Relaxed structures from a DFT study of one Pb atom on free-standing monolayer 1H-WS2 with one W vacancy

They can include metastable forms and reference structures, such as a clean host or a free molecule. Learned potentials proposed many of the starting structures, and made any amorphous part.

A slab (PbS54W26), relaxed in r2SCAN+rVV10:
81
Lattice="14.2655 8.2362 0 -14.2655 8.2362 0 0 0 17" pbc="T T F"
S -7.908 4.568 6.125
S -4.737 4.557 6.132
S 4.734 4.555 6.132
S 7.905 4.567 6.123
S -6.327 7.308 6.111
S -3.158 7.33 6.112
S -0.001 7.329 6.126
S 3.155 7.329 6.113
S 6.324 7.307 6.11
S -7.948 10.061 6.131
S -4.769 10.064 6.111
S -1.573 10.094 6.126
S 1.572 10.094 6.127
S 4.767 10.064 6.112
S 7.944 10.062 6.13
S -3.127 1.804 6.207
S -1.581 4.575 6.164
S 1.578 4.573 6.165
S -9.49 7.312 6.161
S 9.486 7.312 6.156
S -11.142 10.037 6.211
S -3.202 12.801 6.153
S 3.2 12.802 6.156
S 0 12.901 6.2
S -0.002 1.796 6.352
S -12.683 7.336 6.393
S 12.67 7.332 6.371
W -9.468 5.47 7.716
W -6.322 5.483 7.685
W -3.175 5.516 7.694
W -0.001 5.521 7.715
W 3.173 5.516 7.694
W 6.32 5.482 7.685
W 9.466 5.471 7.713
W -7.885 8.229 7.693
W -4.75 8.234 7.672
W 4.748 8.233 7.672
W 7.883 8.228 7.691
W -1.582 8.257 7.683
W 1.58 8.256 7.683
W -9.518 10.975 7.719
W -6.356 10.973 7.684
W -3.189 10.957 7.689
W -0.001 11.01 7.707
W 3.187 10.956 7.691
W 6.354 10.973 7.684
W 9.516 10.976 7.717
W -1.592 2.795 7.777
W 1.588 2.794 7.778
W -11.013 8.212 7.789
W 11.011 8.213 7.781
W -1.676 13.717 7.752
W 1.676 13.715 7.759
S -6.305 7.311 9.249
S -3.168 7.348 9.247
S 3.167 7.348 9.247
S 6.304 7.311 9.249
S -4.774 10.047 9.245
S 4.773 10.046 9.246
S -3.186 1.841 9.312
S 3.183 1.842 9.316
S -7.885 4.553 9.261
S -4.751 4.586 9.261
S 4.749 4.586 9.262
S 7.885 4.554 9.26
S -1.612 4.664 9.287
S 1.609 4.664 9.288
S -9.388 7.293 9.295
S 9.389 7.293 9.291
S -0.001 7.359 9.258
S -7.914 10.059 9.262
S -1.587 10.074 9.256
S 1.585 10.073 9.257
S 7.913 10.058 9.261
S -3.25 12.737 9.28
S 3.249 12.734 9.284
S -0.002 12.849 9.279
S -0.002 2.153 9.485
S -12.353 7.146 9.49
S 12.359 7.152 9.474
Pb 0 16.448 10.89

A slab (PbS54W26), relaxed in r2SCAN+rVV10:
81
Lattice="14.2655 8.2362 0 -14.2655 8.2362 0 0 0 17" pbc="T T F"
S 0.04 2.071 6.919
S 7.871 4.544 6.933
S -7.881 4.553 6.936
S -4.732 4.562 6.936
S 4.738 4.583 6.938
S -1.588 4.668 6.915
S 1.609 4.692 6.919
S -12.456 7.236 6.92
S -9.4 7.284 6.919
S -6.303 7.295 6.928
S -3.163 7.34 6.933
S 6.302 7.312 6.931
S 9.386 7.272 6.916
S 0.003 7.371 6.936
S 3.167 7.367 6.928
S -7.929 10.048 6.938
S -4.784 10.037 6.931
S -1.591 10.079 6.935
S 1.585 10.094 6.936
S 4.776 10.064 6.933
S 7.934 10.056 6.935
S -3.276 12.728 6.916
S 3.248 12.764 6.915
S -1.865 15.393 6.892
S 3.179 1.836 6.96
S 11.123 10.044 6.965
S -0.006 12.846 6.966
W 4.754 2.746 8.501
W -1.594 2.89 8.5
W 1.638 2.902 8.5
W 9.436 5.448 8.501
W -9.455 5.465 8.501
W -6.305 5.476 8.501
W -3.164 5.521 8.501
W 6.308 5.486 8.501
W 0.005 5.553 8.501
W 3.174 5.557 8.501
W -10.935 8.205 8.5
W -7.868 8.207 8.501
W -4.751 8.223 8.501
W 4.747 8.247 8.502
W 7.871 8.219 8.501
W 10.922 8.164 8.5
Pb 14.219 8.212 8.501
W -1.587 8.263 8.501
W 1.59 8.274 8.502
W -3.214 10.942 8.501
W -6.361 10.957 8.501
W -0.006 10.998 8.501
W 3.2 10.972 8.501
W 6.363 10.967 8.502
W 9.521 10.968 8.501
W -1.736 13.611 8.5
W 1.706 13.646 8.5
S 3.179 1.836 10.041
S 11.124 10.043 10.035
S -0.006 12.847 10.035
S 0.041 2.071 10.082
S 7.871 4.544 10.07
S -7.881 4.553 10.067
S -4.732 4.561 10.066
S 4.737 4.583 10.065
S -1.587 4.667 10.087
S 1.609 4.691 10.083
S -12.456 7.236 10.081
S -9.401 7.284 10.083
S -6.303 7.295 10.075
S -3.163 7.34 10.07
S 6.302 7.312 10.072
S 9.387 7.272 10.085
S 0.002 7.371 10.067
S 3.167 7.367 10.075
S -7.929 10.048 10.065
S -4.784 10.037 10.072
S -1.59 10.08 10.068
S 1.584 10.094 10.066
S 4.776 10.064 10.071
S 7.935 10.056 10.068
S -3.276 12.728 10.085
S 3.247 12.765 10.087
S -1.864 15.393 10.108
